Relaxed surfaces of BaAu11In (C2/m)

Miller indices refer to the conventional cell with roughly a = 5.7 Å, b = 13.1 Å, c = 7.7 Å, beta = 109.4°. A slab's termination, or an adsorbate's site, needn't be the most stable one. Unless it was free, the lattice is the bulk crystal's, which may come from another functional.

A (11-1) slab (44 Au, 4 Ba and 4 In atoms), relaxed in r2SCAN with the first 24 atoms held:
52
Lattice="7.8814 0 0 2.1397 13.8252 0 0 0 25.3953" pbc="T T F"
Ba 2.14 1.936 11.42
In 6.08 1.936 11.42
Au 2.675 5.392 11.42
Au 5.521 6.344 11.356
Ba 3.21 8.849 11.42
In 7.15 8.849 11.42
Au 3.744 12.305 11.42
Au 6.591 13.256 11.356
Au 7.71 4.441 11.484
Au 8.779 11.353 11.484
Au 4.697 3.977 12.698
Au 5.767 10.89 12.698
Au 7.71 0.177 13.205
Au 8.779 7.09 13.205
Au 4.697 1.353 13.756
Au 7.15 2.904 13.819
Au 3.744 6.36 13.819
Au 5.767 8.266 13.756
Au 8.22 9.817 13.819
Au 4.814 13.273 13.819
Au 1.722 4.455 13.881
Au 2.792 11.367 13.881
Au 6.591 5.631 14.433
Au 7.661 12.543 14.433
Au 3.183 8.822 8.298
Au 5.312 10.558 8.734
Au 3.799 6.254 8.935
Au 8.962 7.05 8.894
Au 8.289 9.634 8.948
Au 6.715 5.352 8.995
Au 5.995 7.975 9
Au 2.575 11.389 8.986
Au 7.549 12.208 8.974
Au 4.761 13.249 9.02
Au 4.854 1.054 9.084
Au 7.276 2.698 9.073
Au 1.592 4.357 9.07
Au 4.333 3.657 9.408
Au 7.726 0.104 9.743
Au 2.88 8.86 14.927
Au 1.8 1.965 15.101
Au 6.655 0.985 15.903
Au 2.003 6.46 16.142
Au 3.927 0.383 16.249
Ba 4.36 3.827 16.282
Au 4.745 7.262 16.291
Ba 5.486 10.591 16.29
In 8.234 4.057 16.36
In 9.331 11.582 16.437
Au 3.414 13.389 16.36
Au 8.487 9.061 16.706
Au 7.264 6.669 16.922

A (11-1) slab with O added as an adsorbate (44 Au, 4 Ba, 4 In and 1 O atoms), relaxed in r2SCAN with the first 37 atoms held:
53
Lattice="7.8814 0 0 2.1397 13.8252 0 0 0 25.3953" pbc="T T F"
Au 3.183 8.822 7.048
Au 5.312 10.558 7.484
Au 8.962 7.05 7.644
Au 6.715 5.352 7.745
Au 3.799 6.254 7.685
Au 8.289 9.634 7.698
Au 2.575 11.389 7.736
Au 7.549 12.208 7.724
Au 4.854 1.054 7.834
Au 7.276 2.698 7.823
Au 1.592 4.357 7.82
Au 5.995 7.975 7.75
Au 4.761 13.249 7.77
Au 4.333 3.657 8.158
Au 7.726 0.104 8.493
Au 5.521 6.344 10.106
Au 6.591 13.256 10.106
Ba 2.14 1.936 10.17
In 6.08 1.936 10.17
Au 7.71 4.441 10.234
Au 2.675 5.392 10.17
Ba 3.21 8.849 10.17
In 7.15 8.849 10.17
Au 8.779 11.353 10.234
Au 3.744 12.305 10.17
Au 4.697 3.977 11.448
Au 5.767 10.89 11.448
Au 7.71 0.177 11.955
Au 8.779 7.09 11.955
Au 4.697 1.353 12.506
Au 5.767 8.266 12.506
Au 7.15 2.904 12.569
Au 1.722 4.455 12.631
Au 3.744 6.36 12.569
Au 8.22 9.817 12.569
Au 2.792 11.367 12.631
Au 4.814 13.273 12.569
Au 6.559 5.6 12.857
Au 7.625 12.514 13.056
Au 2.823 8.85 13.657
Au 1.917 1.996 13.831
Au 6.565 0.771 14.712
Au 1.972 6.475 14.902
Au 3.867 0.256 15.002
Au 4.664 7.269 15.043
Ba 5.423 10.58 15.034
In 8.319 4.077 15.122
Au 3.376 13.418 15.087
Ba 4.581 3.772 15.219
In 9.203 11.698 15.189
Au 7.209 6.688 15.395
Au 8.457 9.127 15.431
O 6.754 2.82 15.623

A (11-1) slab with O added as an adsorbate (44 Au, 4 Ba, 4 In and 1 O atoms), relaxed in r2SCAN with the first 37 atoms held:
53
Lattice="7.8814 0 0 2.1397 13.8252 0 0 0 25.3953" pbc="T T F"
Au 3.183 8.822 7.048
Au 5.312 10.558 7.484
Au 8.962 7.05 7.644
Au 6.715 5.352 7.745
Au 3.799 6.254 7.685
Au 8.289 9.634 7.698
Au 2.575 11.389 7.736
Au 7.549 12.208 7.724
Au 4.854 1.054 7.834
Au 7.276 2.698 7.823
Au 1.592 4.357 7.82
Au 5.995 7.975 7.75
Au 4.761 13.249 7.77
Au 4.333 3.657 8.158
Au 7.726 0.104 8.493
Au 5.521 6.344 10.106
Au 6.591 13.256 10.106
Ba 2.14 1.936 10.17
In 6.08 1.936 10.17
Au 7.71 4.441 10.234
Au 2.675 5.392 10.17
Ba 3.21 8.849 10.17
In 7.15 8.849 10.17
Au 8.779 11.353 10.234
Au 3.744 12.305 10.17
Au 4.697 3.977 11.448
Au 5.767 10.89 11.448
Au 7.71 0.177 11.955
Au 8.779 7.09 11.955
Au 4.697 1.353 12.506
Au 5.767 8.266 12.506
Au 7.15 2.904 12.569
Au 1.722 4.455 12.631
Au 3.744 6.36 12.569
Au 8.22 9.817 12.569
Au 2.792 11.367 12.631
Au 4.814 13.273 12.569
Au 6.554 5.617 12.801
Au 7.641 12.503 12.773
Au 2.844 8.876 13.621
Au 2.055 2.003 13.813
Au 1.831 6.523 14.786
Au 3.276 13.427 14.873
Au 4.082 0.292 14.969
Au 6.692 1.547 15.021
In 8.206 3.948 15.069
Ba 4.391 3.961 15.104
Au 4.6 7.282 15.068
Ba 5.456 10.609 15.207
Au 7.096 6.507 15.443
Au 8.505 8.918 15.374
In 8.664 12.578 15.393
O 7.748 10.832 15.957

A (11-1) slab with OH added as an adsorbate (44 Au, 4 Ba, 1 H, 4 In and 1 O atoms), relaxed in r2SCAN with the first 37 atoms held:
54
Lattice="7.8814 0 0 2.1397 13.8252 0 0 0 25.3953" pbc="T T F"
Au 3.183 8.822 7.048
Au 5.312 10.558 7.484
Au 8.962 7.05 7.644
Au 6.715 5.352 7.745
Au 3.799 6.254 7.685
Au 8.289 9.634 7.698
Au 2.575 11.389 7.736
Au 7.549 12.208 7.724
Au 4.854 1.054 7.834
Au 7.276 2.698 7.823
Au 1.592 4.357 7.82
Au 5.995 7.975 7.75
Au 4.761 13.249 7.77
Au 4.333 3.657 8.158
Au 7.726 0.104 8.493
Au 5.521 6.344 10.106
Au 6.591 13.256 10.106
Ba 2.14 1.936 10.17
In 6.08 1.936 10.17
Au 7.71 4.441 10.234
Au 2.675 5.392 10.17
Ba 3.21 8.849 10.17
In 7.15 8.849 10.17
Au 8.779 11.353 10.234
Au 3.744 12.305 10.17
Au 4.697 3.977 11.448
Au 5.767 10.89 11.448
Au 7.71 0.177 11.955
Au 8.779 7.09 11.955
Au 4.697 1.353 12.506
Au 5.767 8.266 12.506
Au 7.15 2.904 12.569
Au 1.722 4.455 12.631
Au 3.744 6.36 12.569
Au 8.22 9.817 12.569
Au 2.792 11.367 12.631
Au 4.814 13.273 12.569
Au 6.534 5.585 12.935
Au 7.562 12.472 12.956
Au 2.81 8.877 13.643
Au 1.715 2.079 14.002
Au 6.578 0.694 14.586
Au 3.852 0.439 14.985
Au 1.965 6.58 14.958
Ba 5.442 10.613 15.028
In 8.252 4.34 15.068
Au 4.614 7.343 15.062
In 9.218 11.744 15.148
Au 3.389 13.458 15.115
Ba 4.455 3.878 15.166
Au 7.178 6.911 15.347
Au 8.514 9.23 15.53
O 6.733 3.465 16.271
H 6.99 2.555 16.477

A (11-1) slab (44 Au, 4 Ba and 4 In atoms), relaxed in r2SCAN with the first 37 atoms held:
52
Lattice="7.8814 0 0 2.1397 13.8252 0 0 0 25.3953" pbc="T T F"
Au 3.183 8.822 7.048
Au 5.312 10.558 7.484
Au 8.962 7.05 7.644
Au 6.715 5.352 7.745
Au 3.799 6.254 7.685
Au 8.289 9.634 7.698
Au 2.575 11.389 7.736
Au 7.549 12.208 7.724
Au 4.854 1.054 7.834
Au 7.276 2.698 7.823
Au 1.592 4.357 7.82
Au 5.995 7.975 7.75
Au 4.761 13.249 7.77
Au 4.333 3.657 8.158
Au 7.726 0.104 8.493
Au 5.521 6.344 10.106
Au 6.591 13.256 10.106
Ba 2.14 1.936 10.17
In 6.08 1.936 10.17
Au 7.71 4.441 10.234
Au 2.675 5.392 10.17
Ba 3.21 8.849 10.17
In 7.15 8.849 10.17
Au 8.779 11.353 10.234
Au 3.744 12.305 10.17
Au 4.697 3.977 11.448
Au 5.767 10.89 11.448
Au 7.71 0.177 11.955
Au 8.779 7.09 11.955
Au 4.697 1.353 12.506
Au 5.767 8.266 12.506
Au 7.15 2.904 12.569
Au 1.722 4.455 12.631
Au 3.744 6.36 12.569
Au 8.22 9.817 12.569
Au 2.792 11.367 12.631
Au 4.814 13.273 12.569
Au 6.551 5.605 12.856
Au 7.562 12.49 13.172
Au 2.853 8.863 13.671
Au 1.75 1.958 13.868
Au 6.608 0.921 14.634
Au 1.943 6.462 14.846
Au 3.868 0.417 14.991
Ba 4.377 3.844 15
Ba 5.449 10.573 15.049
In 8.209 4.017 15.111
Au 4.662 7.265 15.061
In 9.278 11.514 15.149
Au 3.356 13.343 15.057
Au 8.394 8.998 15.418
Au 7.175 6.569 15.475

A (11-1) slab (44 Au, 4 Ba and 4 In atoms), relaxed in HSE06+D4 with the first 37 atoms held:
52
Lattice="7.8814 0 0 2.1397 13.8252 0 0 0 25.3953" pbc="T T F"
Au 3.183 8.822 7.048
Au 5.312 10.558 7.484
Au 8.962 7.05 7.644
Au 6.715 5.352 7.745
Au 3.799 6.254 7.685
Au 8.289 9.634 7.698
Au 2.575 11.389 7.736
Au 7.549 12.208 7.724
Au 4.854 1.054 7.834
Au 7.276 2.698 7.823
Au 1.592 4.357 7.82
Au 5.995 7.975 7.75
Au 4.761 13.249 7.77
Au 4.333 3.657 8.158
Au 7.726 0.104 8.493
Au 5.521 6.344 10.106
Au 6.591 13.256 10.106
Ba 2.14 1.936 10.17
In 6.08 1.936 10.17
Au 7.71 4.441 10.234
Au 2.675 5.392 10.17
Ba 3.21 8.849 10.17
In 7.15 8.849 10.17
Au 8.779 11.353 10.234
Au 3.744 12.305 10.17
Au 4.697 3.977 11.448
Au 5.767 10.89 11.448
Au 7.71 0.177 11.955
Au 8.779 7.09 11.955
Au 4.697 1.353 12.506
Au 5.767 8.266 12.506
Au 7.15 2.904 12.569
Au 1.722 4.455 12.631
Au 3.744 6.36 12.569
Au 8.22 9.817 12.569
Au 2.792 11.367 12.631
Au 4.814 13.273 12.569
Au 6.556 5.61 12.76
Au 7.586 12.515 12.872
Au 2.831 8.843 13.616
Au 1.799 1.931 13.758
Au 6.594 0.854 14.571
Au 1.95 6.429 14.789
Ba 4.396 3.849 14.922
Ba 5.404 10.603 14.938
Au 3.307 13.312 14.936
Au 3.873 0.341 14.966
In 8.214 3.958 15.049
Au 4.689 7.297 15.002
In 9.139 11.542 15.021
Au 8.335 8.969 15.319
Au 7.183 6.495 15.401

A (11-1) slab with O added as an adsorbate (44 Au, 4 Ba, 4 In and 1 O atoms), relaxed in HSE06+D4 with the first 37 atoms held:
53
Lattice="7.8814 0 0 2.1397 13.8252 0 0 0 25.3953" pbc="T T F"
Au 3.183 8.822 7.048
Au 5.312 10.558 7.484
Au 8.962 7.05 7.644
Au 6.715 5.352 7.745
Au 3.799 6.254 7.685
Au 8.289 9.634 7.698
Au 2.575 11.389 7.736
Au 7.549 12.208 7.724
Au 4.854 1.054 7.834
Au 7.276 2.698 7.823
Au 1.592 4.357 7.82
Au 5.995 7.975 7.75
Au 4.761 13.249 7.77
Au 4.333 3.657 8.158
Au 7.726 0.104 8.493
Au 5.521 6.344 10.106
Au 6.591 13.256 10.106
Ba 2.14 1.936 10.17
In 6.08 1.936 10.17
Au 7.71 4.441 10.234
Au 2.675 5.392 10.17
Ba 3.21 8.849 10.17
In 7.15 8.849 10.17
Au 8.779 11.353 10.234
Au 3.744 12.305 10.17
Au 4.697 3.977 11.448
Au 5.767 10.89 11.448
Au 7.71 0.177 11.955
Au 8.779 7.09 11.955
Au 4.697 1.353 12.506
Au 5.767 8.266 12.506
Au 7.15 2.904 12.569
Au 1.722 4.455 12.631
Au 3.744 6.36 12.569
Au 8.22 9.817 12.569
Au 2.792 11.367 12.631
Au 4.814 13.273 12.569
Au 6.548 5.598 12.763
Au 7.621 12.534 12.843
Au 2.791 8.845 13.58
Au 1.87 1.956 13.718
Au 6.623 0.847 14.628
Au 1.913 6.481 14.81
Au 3.922 0.198 14.949
Ba 5.415 10.56 14.941
In 8.197 4.169 14.985
Au 4.576 7.301 15.028
Au 3.378 13.354 14.967
Ba 4.544 3.766 15.128
In 9.064 11.792 15.095
Au 7.154 6.816 15.212
Au 8.487 9.185 15.423
O 6.716 2.927 15.631

A (11-1) slab with O added as an adsorbate (44 Au, 4 Ba, 4 In and 1 O atoms), relaxed in HSE06+D4 with the first 37 atoms held:
53
Lattice="7.8814 0 0 2.1397 13.8252 0 0 0 25.3953" pbc="T T F"
Au 3.183 8.822 7.048
Au 5.312 10.558 7.484
Au 8.962 7.05 7.644
Au 6.715 5.352 7.745
Au 3.799 6.254 7.685
Au 8.289 9.634 7.698
Au 2.575 11.389 7.736
Au 7.549 12.208 7.724
Au 4.854 1.054 7.834
Au 7.276 2.698 7.823
Au 1.592 4.357 7.82
Au 5.995 7.975 7.75
Au 4.761 13.249 7.77
Au 4.333 3.657 8.158
Au 7.726 0.104 8.493
Au 5.521 6.344 10.106
Au 6.591 13.256 10.106
Ba 2.14 1.936 10.17
In 6.08 1.936 10.17
Au 7.71 4.441 10.234
Au 2.675 5.392 10.17
Ba 3.21 8.849 10.17
In 7.15 8.849 10.17
Au 8.779 11.353 10.234
Au 3.744 12.305 10.17
Au 4.697 3.977 11.448
Au 5.767 10.89 11.448
Au 7.71 0.177 11.955
Au 8.779 7.09 11.955
Au 4.697 1.353 12.506
Au 5.767 8.266 12.506
Au 7.15 2.904 12.569
Au 1.722 4.455 12.631
Au 3.744 6.36 12.569
Au 8.22 9.817 12.569
Au 2.792 11.367 12.631
Au 4.814 13.273 12.569
Au 6.551 5.618 12.735
Au 7.64 12.512 12.678
Au 2.826 8.86 13.57
Au 1.987 1.964 13.707
Au 1.825 6.494 14.72
Au 3.241 13.412 14.822
Au 4.038 0.261 14.936
Au 6.672 1.443 14.897
Ba 4.377 3.933 15.002
In 8.169 3.919 15.007
Au 4.604 7.287 15.02
Ba 5.431 10.608 15.114
Au 8.47 8.89 15.315
In 8.652 12.491 15.283
Au 7.093 6.468 15.378
O 7.694 10.808 15.885

A (11-1) slab (44 Au, 4 Ba and 4 In atoms), relaxed in RPBE with the first 24 atoms held:
52
Lattice="8.1974 0 0 2.3805 14.1413 0 0 0 25.4195" pbc="T T F"
Au 5.887 6.277 11.267
Au 7.077 13.348 11.267
Ba 2.38 1.888 11.464
In 6.479 1.888 11.464
Au 2.976 5.423 11.464
Ba 3.571 8.959 11.464
In 7.669 8.959 11.464
Au 4.166 12.494 11.464
Au 8.262 4.569 11.66
Au 9.452 11.64 11.66
Au 5.023 3.91 12.71
Au 6.213 10.981 12.71
Au 0.065 0.056 13.432
Au 1.255 7.127 13.432
Au 5.023 1.254 13.752
Au 6.213 8.324 13.752
Au 7.669 2.832 13.868
Au 4.166 6.367 13.868
Au 8.86 9.903 13.868
Au 5.356 13.438 13.868
Au 2.118 4.41 13.985
Au 3.309 11.481 13.985
Au 7.077 5.608 14.305
Au 8.267 12.678 14.305
Au 3.54 8.988 8.252
Au 5.807 10.594 8.63
Au 1.387 7.192 8.758
Au 4.148 6.368 8.926
Au 8.838 9.802 8.928
Au 8.073 12.407 8.869
Au 1.948 4.448 9.03
Au 7.402 5.333 9.042
Au 6.537 7.974 8.992
Au 2.884 11.572 9.031
Au 5.211 13.306 8.983
Au 4.996 1.028 9.137
Au 8.03 2.623 9.248
Au 4.745 3.72 9.545
Au 10.383 14.085 10.005
Au 3.264 8.939 15.02
Au 2.06 1.933 15.238
Au 6.958 0.753 15.971
Au 4.185 0.287 16.322
Ba 4.809 3.787 16.26
Au 2.342 6.544 16.292
Ba 6.015 10.701 16.268
In 8.8 4.136 16.444
Au 5.168 7.283 16.378
Au 3.83 13.591 16.39
In 9.937 11.807 16.488
Au 9.075 9.234 16.832
Au 7.789 6.796 16.857

A (11-1) slab (44 Au, 4 Ba and 4 In atoms), relaxed in RPBE with the first 35 atoms held:
52
Lattice="8.1974 0 0 2.3805 14.1413 0 0 0 25.4195" pbc="T T F"
Au 7.789 6.796 7.313
Au 9.075 9.234 7.337
In 8.8 4.136 7.726
In 9.937 11.807 7.681
Au 4.185 0.287 7.848
Au 5.168 7.283 7.791
Au 3.83 13.591 7.779
Ba 4.809 3.787 7.909
Au 2.342 6.544 7.877
Ba 6.015 10.701 7.902
Au 6.958 0.753 8.199
Au 2.06 1.933 8.932
Au 3.264 8.939 9.15
Au 7.077 5.608 9.864
Au 8.267 12.678 9.864
Au 2.118 4.41 10.185
Au 3.309 11.481 10.185
Au 7.669 2.832 10.301
Au 4.166 6.367 10.301
Au 8.86 9.903 10.301
Au 5.356 13.438 10.301
Au 5.023 1.254 10.417
Au 6.213 8.324 10.417
Au 0.065 0.056 10.738
Au 1.255 7.127 10.738
Au 5.023 3.91 11.46
Au 6.213 10.981 11.46
Au 8.262 4.569 12.509
Au 9.452 11.64 12.509
Ba 2.38 1.888 12.706
In 6.479 1.888 12.706
Au 2.976 5.423 12.706
Ba 3.571 8.959 12.706
In 7.669 8.959 12.706
Au 4.166 12.494 12.706
Au 7.099 13.452 12.58
Au 5.957 6.384 12.697
Au 10.437 14.096 14.223
Au 4.723 3.656 14.639
Au 4.997 0.954 14.944
Au 7.992 2.641 14.929
Au 7.999 12.354 15.022
Au 1.923 4.431 15.113
Au 7.31 5.348 15.059
Au 2.894 11.535 15.117
Au 5.203 13.326 15.144
Au 4.214 6.323 15.173
Au 6.511 7.991 15.153
Au 8.857 9.778 15.205
Au 1.397 7.16 15.29
Au 5.758 10.604 15.474
Au 3.541 8.932 15.891

A (11-1) slab with CO added as an adsorbate (44 Au, 4 Ba, 1 C, 4 In and 1 O atoms), relaxed in RPBE with the first 37 atoms held:
54
Lattice="8.1974 0 0 2.3805 14.1413 0 0 0 25.4195" pbc="T T F"
Au 3.54 8.988 7.002
Au 5.807 10.594 7.38
Au 1.387 7.192 7.508
Au 8.073 12.407 7.619
Au 4.148 6.368 7.676
Au 6.537 7.974 7.742
Au 8.838 9.802 7.678
Au 5.211 13.306 7.733
Au 1.948 4.448 7.78
Au 7.402 5.333 7.792
Au 2.884 11.572 7.781
Au 4.996 1.028 7.887
Au 8.03 2.623 7.998
Au 4.745 3.72 8.295
Au 10.383 14.085 8.755
Au 5.887 6.277 10.017
Au 7.077 13.348 10.017
Ba 2.38 1.888 10.214
In 6.479 1.888 10.214
Au 2.976 5.423 10.214
Ba 3.571 8.959 10.214
In 7.669 8.959 10.214
Au 4.166 12.494 10.214
Au 8.262 4.569 10.41
Au 9.452 11.64 10.41
Au 5.023 3.91 11.46
Au 6.213 10.981 11.46
Au 0.065 0.056 12.182
Au 1.255 7.127 12.182
Au 5.023 1.254 12.502
Au 6.213 8.324 12.502
Au 7.669 2.832 12.618
Au 4.166 6.367 12.618
Au 8.86 9.903 12.618
Au 5.356 13.438 12.618
Au 2.118 4.41 12.735
Au 3.309 11.481 12.735
Au 7.017 5.615 12.824
Au 8.174 12.67 12.94
Au 3.221 8.919 13.783
Au 2.123 1.878 13.921
Au 7.233 1.355 15
Ba 4.774 3.869 15.023
Au 2.266 6.498 15.025
Ba 5.965 10.668 15.038
Au 3.712 13.493 15.019
Au 4.145 0.213 15.102
In 9.846 11.644 15.107
In 8.77 3.991 15.185
Au 5.098 7.275 15.158
Au 7.692 6.591 15.52
Au 8.933 9.085 15.535
C 5.768 0.648 16.412
O 5.844 0.608 17.594

A (11-1) slab with CO added as an adsorbate (44 Au, 4 Ba, 1 C, 4 In and 1 O atoms), relaxed in RPBE with the first 37 atoms held:
54
Lattice="8.1974 0 0 2.3805 14.1413 0 0 0 25.4195" pbc="T T F"
Au 3.54 8.988 7.002
Au 5.807 10.594 7.38
Au 1.387 7.192 7.508
Au 8.073 12.407 7.619
Au 4.148 6.368 7.676
Au 6.537 7.974 7.742
Au 8.838 9.802 7.678
Au 5.211 13.306 7.733
Au 1.948 4.448 7.78
Au 7.402 5.333 7.792
Au 2.884 11.572 7.781
Au 4.996 1.028 7.887
Au 8.03 2.623 7.998
Au 4.745 3.72 8.295
Au 10.383 14.085 8.755
Au 5.887 6.277 10.017
Au 7.077 13.348 10.017
Ba 2.38 1.888 10.214
In 6.479 1.888 10.214
Au 2.976 5.423 10.214
Ba 3.571 8.959 10.214
In 7.669 8.959 10.214
Au 4.166 12.494 10.214
Au 8.262 4.569 10.41
Au 9.452 11.64 10.41
Au 5.023 3.91 11.46
Au 6.213 10.981 11.46
Au 0.065 0.056 12.182
Au 1.255 7.127 12.182
Au 5.023 1.254 12.502
Au 6.213 8.324 12.502
Au 7.669 2.832 12.618
Au 4.166 6.367 12.618
Au 8.86 9.903 12.618
Au 5.356 13.438 12.618
Au 2.118 4.41 12.735
Au 3.309 11.481 12.735
Au 8.205 12.713 12.804
Au 7.021 5.582 12.899
Au 2.032 1.841 13.771
Au 3.258 8.9 13.862
Ba 4.738 3.605 14.976
Au 2.431 6.421 14.966
Au 5.956 7.19 14.991
Ba 5.976 10.863 14.982
Au 3.419 13.514 14.971
Au 8.572 8.537 15.052
Au 9.883 11.141 15.052
Au 3.817 0.153 15.232
In 8.589 4.617 15.164
Au 7.789 1.976 15.503
In 8.823 13.688 15.616
C 5.578 7.06 16.924
O 5.501 7.23 18.068

A (11-1) slab (44 Au, 4 Ba and 4 In atoms), relaxed in RPBE with the first 37 atoms held:
52
Lattice="8.1974 0 0 2.3805 14.1413 0 0 0 25.4195" pbc="T T F"
Au 3.54 8.988 7.002
Au 5.807 10.594 7.38
Au 1.387 7.192 7.508
Au 8.073 12.407 7.619
Au 4.148 6.368 7.676
Au 6.537 7.974 7.742
Au 8.838 9.802 7.678
Au 5.211 13.306 7.733
Au 1.948 4.448 7.78
Au 7.402 5.333 7.792
Au 2.884 11.572 7.781
Au 4.996 1.028 7.887
Au 8.03 2.623 7.998
Au 4.745 3.72 8.295
Au 10.383 14.085 8.755
Au 5.887 6.277 10.017
Au 7.077 13.348 10.017
Ba 2.38 1.888 10.214
In 6.479 1.888 10.214
Au 2.976 5.423 10.214
Ba 3.571 8.959 10.214
In 7.669 8.959 10.214
Au 4.166 12.494 10.214
Au 8.262 4.569 10.41
Au 9.452 11.64 10.41
Au 5.023 3.91 11.46
Au 6.213 10.981 11.46
Au 0.065 0.056 12.182
Au 1.255 7.127 12.182
Au 5.023 1.254 12.502
Au 6.213 8.324 12.502
Au 7.669 2.832 12.618
Au 4.166 6.367 12.618
Au 8.86 9.903 12.618
Au 5.356 13.438 12.618
Au 2.118 4.41 12.735
Au 3.309 11.481 12.735
Au 7.015 5.608 12.843
Au 8.153 12.643 12.875
Au 3.221 8.937 13.751
Au 1.979 1.954 14.013
Au 6.842 0.575 14.737
Ba 4.798 3.8 14.987
Au 2.281 6.562 15.042
Ba 5.954 10.708 15.016
Au 4.077 0.345 15.084
Au 3.727 13.589 15.076
In 8.772 4.152 15.203
Au 5.083 7.307 15.158
In 9.826 11.787 15.151
Au 7.709 6.764 15.489
Au 8.969 9.225 15.553

A (11-1) slab with CO2H added as an adsorbate (44 Au, 4 Ba, 1 C, 1 H, 4 In and 2 O atoms), relaxed in RPBE with the first 37 atoms held:
56
Lattice="8.1974 0 0 2.3805 14.1413 0 0 0 25.4195" pbc="T T F"
Au 3.54 8.988 7.002
Au 5.807 10.594 7.38
Au 1.387 7.192 7.508
Au 8.073 12.407 7.619
Au 4.148 6.368 7.676
Au 6.537 7.974 7.742
Au 8.838 9.802 7.678
Au 5.211 13.306 7.733
Au 1.948 4.448 7.78
Au 7.402 5.333 7.792
Au 2.884 11.572 7.781
Au 4.996 1.028 7.887
Au 8.03 2.623 7.998
Au 4.745 3.72 8.295
Au 10.383 14.085 8.755
Au 5.887 6.277 10.017
Au 7.077 13.348 10.017
Ba 2.38 1.888 10.214
In 6.479 1.888 10.214
Au 2.976 5.423 10.214
Ba 3.571 8.959 10.214
In 7.669 8.959 10.214
Au 4.166 12.494 10.214
Au 8.262 4.569 10.41
Au 9.452 11.64 10.41
Au 5.023 3.91 11.46
Au 6.213 10.981 11.46
Au 0.065 0.056 12.182
Au 1.255 7.127 12.182
Au 5.023 1.254 12.502
Au 6.213 8.324 12.502
Au 7.669 2.832 12.618
Au 4.166 6.367 12.618
Au 8.86 9.903 12.618
Au 5.356 13.438 12.618
Au 2.118 4.41 12.735
Au 3.309 11.481 12.735
Au 8.208 12.675 12.789
Au 7.001 5.567 13.022
Au 3.155 8.898 13.749
Au 2.398 1.913 13.88
Au 7.987 7.726 14.713
Au 4.527 0.127 15.042
Au 2.253 6.35 14.959
Ba 5.899 10.773 15.03
Au 7.24 1.483 15.11
In 8.772 3.993 15.147
Au 5.126 7.266 15.109
Au 3.864 13.667 15.061
Ba 4.795 3.832 15.298
Au 9.156 10.103 15.541
In 9.444 12.815 15.491
C 5.326 6.662 17.089
O 5.321 5.475 17.46
O 5.442 7.646 18.027
H 5.504 7.196 18.9

A (11-1) slab (44 Au, 4 Ba and 4 In atoms), relaxed in RPBE with the first 37 atoms held:
52
Lattice="8.1974 0 0 2.3805 14.1413 0 0 0 25.4195" pbc="T T F"
Au 3.54 8.988 7.002
Au 5.807 10.594 7.38
Au 1.387 7.192 7.508
Au 8.073 12.407 7.619
Au 4.148 6.368 7.676
Au 6.537 7.974 7.742
Au 8.838 9.802 7.678
Au 5.211 13.306 7.733
Au 1.948 4.448 7.78
Au 7.402 5.333 7.792
Au 2.884 11.572 7.781
Au 4.996 1.028 7.887
Au 8.03 2.623 7.998
Au 4.745 3.72 8.295
Au 10.383 14.085 8.755
Au 5.887 6.277 10.017
Au 7.077 13.348 10.017
Ba 2.38 1.888 10.214
In 6.479 1.888 10.214
Au 2.976 5.423 10.214
Ba 3.571 8.959 10.214
In 7.669 8.959 10.214
Au 4.166 12.494 10.214
Au 8.262 4.569 10.41
Au 9.452 11.64 10.41
Au 5.023 3.91 11.46
Au 6.213 10.981 11.46
Au 0.065 0.056 12.182
Au 1.255 7.127 12.182
Au 5.023 1.254 12.502
Au 6.213 8.324 12.502
Au 7.669 2.832 12.618
Au 4.166 6.367 12.618
Au 8.86 9.903 12.618
Au 5.356 13.438 12.618
Au 2.118 4.41 12.735
Au 3.309 11.481 12.735
Au 8.202 12.676 12.779
Au 7.014 5.592 12.942
Au 3.044 8.933 13.85
Au 2.365 1.907 13.886
Au 7.859 7.562 14.894
Au 4.522 0.141 15.035
Au 2.303 6.408 15.032
Ba 5.845 10.787 15.028
Au 3.726 13.656 14.966
Au 7.221 1.506 15.144
Ba 4.784 3.857 15.062
In 8.763 4.053 15.146
Au 5.082 7.388 15.103
In 9.357 12.759 15.512
Au 9.021 10.024 15.578

A (001) slab (44 Au, 4 Ba and 4 In atoms), relaxed in r2SCAN with the first 26 atoms held:
52
Lattice="6.9949 0 0 2.5139 10.2614 0 0 0 30.3662" pbc="T T F"
Au 1.39 0.351 11.947
Au 3.552 4.35 11.947
Au 6.145 5.482 11.947
Au 8.306 9.481 11.947
Au 2.462 2.37 13.565
Ba 5.96 2.37 13.565
Au 1.342 4.936 13.565
Ba 3.719 7.501 13.565
Au 7.217 7.501 13.565
Au 6.097 10.066 13.565
Au 1.373 0.391 15.183
Au 3.535 4.389 15.183
Au 6.127 5.521 15.183
Au 8.289 9.52 15.183
Au 3.838 1.485 16.082
Au 1.057 3.325 16.082
Au 8.592 6.616 16.082
Au 5.811 8.456 16.082
In 6.563 0.99 17.206
Au 5.442 3.555 17.206
In 4.322 6.121 17.206
Au 3.202 8.686 17.206
Au 2.292 0.495 18.331
Au 2.833 3.786 18.331
Au 7.047 5.626 18.331
Au 7.588 8.917 18.331
Au 1.179 2.617 8.43
Au 3.997 2.063 8.548
Au 7.138 9.632 8.704
Au 6.774 6.902 8.986
Au 1.998 0.073 9.099
In 5.896 4.187 9.114
Au 2.968 4.527 9.068
In 2.499 8.501 9.333
Au 6.394 1.243 10.049
Au 4.285 6.593 10.138
Au 1.652 6.379 11.018
Au 0.976 3.381 11.127
Au 5.805 8.622 11.091
Au 3.845 1.485 11.23
Au 4.742 1.596 19.197
Au 7.37 2.719 19.184
Au 2.543 6.708 19.27
Au 5.054 7.892 19.271
Au 7.287 7.289 20.765
Au 2.535 2.151 20.854
Au 1.451 4.781 20.872
Au 6.18 9.815 20.867
Ba 4.915 4.76 20.954
Ba 2.678 9.845 20.963
Au 4.842 1.628 22.244
Au 7.224 2.737 22.232
